Relaxed structures: I4/mmm Rb2CaH4(001) on P3221 SiO2(01-11)

5 cells of Rb2CaH4(001) on 3 of SiO2(01-11), with [120] along [10-1-1]; the film is strained by +3.7% and −3.0% in the plane and +0.1% along its normal. The learned potential PET-MAD placed the film on the substrate, for up to three pairs of terminations. DFT then relaxed up to 6 Å on each side of the interface, with the rest of the substrate held and the rest of the film rigid, and the same atoms of each slab alone.

The interface (15 Ca, 60 H, 108 O, 30 Rb and 54 Si atoms), relaxed in r2SCAN+rVV10:
267
Lattice="7.311 6.8404 0 -7.311 6.8404 0 0 0 53.76" pbc="T T F"
O -1.329 5.478 6.824
O 3.545 5.478 6.824
O 1.108 12.318 6.824
O -3.066 3.472 7.623
O 1.808 3.472 7.623
O -0.629 10.313 7.623
Si -2.143 4.816 7.939
Si 2.731 4.816 7.939
Si 0.294 11.656 7.939
O -0.113 1.616 8.089
O -2.55 8.456 8.089
O 2.324 8.456 8.089
Si 1.31 2.265 8.509
Si -1.127 9.106 8.509
Si 3.747 9.106 8.509
O -5.008 7.83 8.637
O -0.134 7.83 8.637
O 4.74 7.83 8.637
O -3.228 5.864 8.728
O 1.646 5.864 8.728
O -0.791 12.705 8.728
Si -3.504 7.403 8.794
Si 1.37 7.403 8.794
Si 6.244 7.403 8.794
O -1.294 4.306 9.296
O 3.58 4.306 9.296
O 1.143 11.146 9.296
O 1.1 2.708 10.069
O -1.337 9.549 10.069
O 3.537 9.549 10.069
O -0.722 0.84 10.74
O -3.159 7.68 10.74
O 1.715 7.68 10.74
Si -1.28 4.703 10.828
Si 3.594 4.703 10.828
Si 1.157 11.543 10.828
O -5.162 5.973 11.111
O -0.288 5.973 11.111
O 4.586 5.973 11.111
Si 0.173 2.236 11.262
Si -2.264 9.077 11.262
Si 2.61 9.077 11.262
O -2.695 5.136 11.463
O 2.179 5.136 11.463
O -0.258 11.976 11.463
O -0.857 3.386 11.691
Si -3.714 6.329 11.682
Si 1.16 6.329 11.682
Si 6.034 6.329 11.682
O -3.294 10.226 11.691
O 1.58 10.226 11.691
O 1.107 1.922 12.517
O -1.33 8.762 12.517
O 3.544 8.762 12.517
O -3.767 6.646 13.258
O 1.107 6.646 13.258
O 5.981 6.646 13.258
Si 1.132 2.183 14.113
Si -1.305 9.024 14.113
Si 3.569 9.024 14.113
O -0.762 5.115 14.261
O 4.112 5.115 14.261
O 1.675 11.955 14.261
O -2.782 3.445 14.433
O 2.092 3.444 14.433
O -0.345 10.285 14.433
Si -4.701 6.402 14.548
Si 0.173 6.402 14.548
Si 5.047 6.402 14.548
O -0.345 2.519 14.663
O -2.782 9.36 14.663
O 2.092 9.36 14.663
O -5.636 7.689 14.835
O -0.762 7.689 14.835
O 4.112 7.689 14.835
Si -1.305 3.78 14.984
Si 3.569 3.78 14.984
Si 1.132 10.621 14.984
O -3.767 6.158 15.839
O 1.107 6.158 15.839
O 5.981 6.158 15.839
O -1.33 4.042 16.579
O 3.544 4.042 16.579
O 1.107 10.882 16.579
Si -3.742 6.419 17.434
Si 1.132 6.419 17.434
Si 6.006 6.419 17.434
O 1.675 2.51 17.583
O -0.762 9.351 17.583
O 4.112 9.351 17.583
O -0.345 0.84 17.755
O -2.782 7.68 17.755
O 2.092 7.68 17.755
Si -2.264 3.797 17.87
Si 2.61 3.797 17.87
Si 0.173 10.638 17.87
O -5.219 6.755 17.985
O -0.345 6.755 17.985
O 4.529 6.755 17.985
O -3.199 5.085 18.157
O 1.675 5.085 18.157
O -0.762 11.925 18.157
Si 1.132 1.176 18.305
Si -1.305 8.016 18.305
Si 3.569 8.016 18.305
O -1.33 3.553 19.16
O 3.544 3.553 19.16
O 1.107 10.393 19.16
O 1.107 1.437 19.901
O -1.33 8.277 19.901
O 3.544 8.277 19.901
Si -1.3 3.808 20.766
Si 3.568 3.801 20.763
Si 1.124 10.636 20.761
O -3.237 6.715 20.897
O 1.681 6.707 20.892
O 6.532 6.718 20.858
O -5.221 5.033 21.14
O -0.325 5.048 21.115
O 4.528 5.059 21.091
Si 0.147 1.163 21.161
Si -2.294 7.997 21.157
Si 2.59 8.009 21.171
O -2.773 4.143 21.336
O 2.091 4.118 21.32
O -0.359 10.965 21.29
O -0.78 2.449 21.474
O -3.208 9.29 21.471
O 1.645 9.284 21.471
Si -1.3 12.236 21.629
Si -3.744 5.393 21.684
Si 1.153 5.39 21.672
O -6.227 7.715 22.443
O -1.339 7.702 22.42
O 3.516 7.781 22.47
O 6.049 5.685 23.218
O -3.744 5.69 23.276
O 1.198 5.695 23.261
Si 1.188 1.163 24.013
O -0.747 4.212 24.033
O 4.058 4.177 23.965
Si -1.192 8.029 23.975
Si 3.642 8.013 24.049
O -0.177 9.269 24.166
O 2.203 2.385 24.291
O 4.599 9.293 24.324
O 1.764 11 24.364
Si 5.112 5.333 24.511
Si 0.285 5.387 24.589
O -0.23 1.623 24.661
Si -4.562 5.447 24.672
O -2.605 8.459 24.656
Si -1.24 2.892 24.793
O -5.631 6.708 24.83
O -0.651 6.746 24.779
O 4.195 6.692 24.762
O 2.244 8.39 24.796
Si -3.653 9.704 24.795
Si 1.188 9.623 24.925
O -1.564 11.708 25.857
O 0.974 5.01 25.951
O -3.757 5.286 26.01
H -1.293 3.204 26.232
H -3.759 9.958 26.25
H 0.941 9.719 26.401
Rb -1.963 6.986 27.173
Rb 0.385 12.521 27.248
Rb 1.022 2.508 27.338
Rb 3.237 5.931 27.272
Rb 3.85 9.972 27.562
H 5.686 7.774 27.77
H -4.03 8.233 28.524
H 1.99 11.087 29.622
H 0.559 6.912 29.696
H 1.916 4.075 29.787
H -2.359 5.59 29.813
H -1.034 2.871 29.927
H 4.794 5.403 29.902
Ca 5.619 7.545 29.934
Ca -0.2 4.876 30.047
Ca -4.522 6.49 30.007
H -6.76 6.969 29.996
H 3.348 8.288 29.958
Ca 1.183 8.995 30.04
H -0.98 9.514 29.985
Ca -3.212 10.04 29.983
H -3.841 8.258 30.956
Rb 1.247 2.115 32.135
Rb -3.14 3.483 32.135
Rb 2.709 6.219 32.135
Rb -1.678 7.587 32.135
Rb -0.216 11.691 32.135
H -0.216 4.851 32.258
H -4.602 6.219 32.258
H 5.633 7.587 32.258
H 1.247 8.955 32.258
H -3.14 10.323 32.258
H 1.247 2.115 35.013
H -3.14 3.483 35.013
H 2.709 6.219 35.013
H -1.678 7.587 35.013
H -0.216 11.691 35.013
Rb -0.216 4.851 35.136
Rb -4.602 6.219 35.136
Rb 5.633 7.587 35.136
Rb 1.247 8.955 35.136
Rb -3.14 10.323 35.136
Ca 1.247 2.115 37.315
H -0.947 2.799 37.315
Ca -3.14 3.483 37.315
H 1.978 4.167 37.315
H -2.409 5.535 37.315
H 4.902 5.535 37.315
Ca 2.709 6.219 37.315
H -6.796 6.903 37.315
H 0.516 6.903 37.315
Ca -1.678 7.587 37.315
H -3.871 8.271 37.315
H 3.44 8.271 37.315
H -0.947 9.639 37.315
H 1.978 11.007 37.315
Ca -0.216 11.691 37.315
Rb -0.216 4.851 39.495
Rb -4.602 6.219 39.495
Rb 5.633 7.587 39.495
Rb 1.247 8.955 39.495
Rb -3.14 10.323 39.495
H 1.247 2.115 39.618
H -3.14 3.483 39.618
H 2.709 6.219 39.618
H -1.678 7.587 39.618
H -0.216 11.691 39.618
H -0.216 4.851 42.372
H -4.602 6.219 42.372
H 5.633 7.587 42.372
H 1.247 8.955 42.372
H -3.14 10.323 42.372
Rb 1.247 2.115 42.496
Rb -3.14 3.483 42.496
Rb 2.709 6.219 42.496
Rb -1.678 7.587 42.496
Rb -0.216 11.691 42.496
H -0.948 2.806 44.638
H 4.901 5.542 44.638
H 0.514 6.91 44.638
H -3.873 8.278 44.638
H 1.976 11.014 44.638
H 1.977 4.168 44.664
Ca -0.212 4.855 44.673
H -2.41 5.536 44.664
Ca -4.599 6.223 44.673
H -6.796 6.904 44.664
Ca 5.637 7.591 44.673
H 3.439 8.272 44.664
Ca 1.25 8.959 44.673
H -0.947 9.64 44.664
Ca -3.137 10.327 44.673
Rb 1.246 2.11 46.858
Rb -3.14 3.478 46.858
Rb 2.708 6.214 46.858
Rb -1.678 7.582 46.858
Rb -0.216 11.686 46.858
H -0.212 4.849 46.96
H -4.598 6.217 46.96
H 5.637 7.585 46.96
H 1.25 8.953 46.96
H -3.136 10.321 46.96

The strained slab of I4/mmm Rb2CaH4(001) alone (15 Ca, 60 H and 30 Rb atoms), relaxed in r2SCAN+rVV10:
105
Lattice="7.311 6.8404 0 -7.311 6.8404 0 0 0 33.6" pbc="T T F"
H -0.207 4.843 7.152
H -4.594 6.211 7.152
H 5.642 7.579 7.152
H 1.255 8.947 7.152
H -3.131 10.315 7.152
Rb 1.255 2.107 7.262
Rb -3.131 3.475 7.262
Rb 2.717 6.211 7.262
Rb -1.669 7.579 7.262
Rb -0.207 11.684 7.262
H 1.986 4.159 9.44
Ca -0.207 4.844 9.447
H -2.4 5.527 9.44
Ca -4.593 6.212 9.447
H -6.787 6.895 9.44
Ca 5.642 7.58 9.447
H 3.449 8.264 9.44
Ca 1.255 8.948 9.447
H -0.938 9.632 9.44
Ca -3.131 10.316 9.447
H -0.937 2.792 9.455
H 4.912 5.528 9.455
H 0.525 6.896 9.455
H -3.861 8.264 9.455
H 1.987 11 9.455
Rb 1.256 2.108 11.62
Rb -3.131 3.476 11.62
Rb 2.718 6.212 11.62
Rb -1.669 7.58 11.62
Rb -0.206 11.684 11.62
H -0.206 4.844 11.743
H -4.593 6.212 11.743
H 5.642 7.58 11.743
H 1.256 8.948 11.743
H -3.131 10.316 11.743
H 1.256 2.108 14.497
H -3.131 3.476 14.497
H 2.718 6.212 14.497
H -1.669 7.58 14.497
H -0.206 11.684 14.497
Rb -0.206 4.844 14.62
Rb -4.593 6.212 14.62
Rb 5.642 7.58 14.62
Rb 1.256 8.948 14.62
Rb -3.131 10.316 14.62
Ca 1.256 2.108 16.8
H -0.938 2.792 16.8
Ca -3.131 3.476 16.8
H 1.987 4.16 16.8
H -2.4 5.528 16.8
H 4.911 5.528 16.8
Ca 2.718 6.212 16.8
H -6.786 6.896 16.8
H 0.525 6.896 16.8
Ca -1.669 7.58 16.8
H -3.862 8.264 16.8
H 3.449 8.264 16.8
H -0.938 9.632 16.8
H 1.987 11 16.8
Ca -0.206 11.684 16.8
Rb -0.206 4.844 18.979
Rb -4.593 6.212 18.979
Rb 5.642 7.58 18.979
Rb 1.256 8.948 18.979
Rb -3.131 10.316 18.979
H 1.256 2.108 19.103
H -3.131 3.476 19.103
H 2.718 6.212 19.103
H -1.669 7.58 19.103
H -0.206 11.684 19.103
H -0.206 4.844 21.857
H -4.593 6.212 21.857
H 5.642 7.58 21.857
H 1.256 8.948 21.857
H -3.131 10.316 21.857
Rb 1.256 2.108 21.98
Rb -3.131 3.476 21.98
Rb 2.718 6.212 21.98
Rb -1.669 7.58 21.98
Rb -0.206 11.684 21.98
H -0.939 2.799 24.122
H 1.986 4.161 24.148
H -2.4 5.529 24.148
H 4.91 5.535 24.122
H -6.787 6.897 24.148
H 0.523 6.903 24.122
H -3.863 8.271 24.122
H 3.448 8.265 24.148
H -0.938 9.633 24.148
H 1.985 11.007 24.122
Ca -0.203 4.848 24.157
Ca -4.59 6.216 24.157
Ca 5.646 7.584 24.157
Ca 1.259 8.952 24.157
Ca -3.127 10.32 24.157
Rb 1.255 2.103 26.343
Rb -3.131 3.471 26.343
Rb 2.718 6.207 26.343
Rb -1.669 7.575 26.343
Rb -0.207 11.679 26.343
H -0.203 4.842 26.445
H -4.589 6.21 26.445
H 5.646 7.578 26.445
H 1.26 8.946 26.445
H -3.127 10.314 26.445
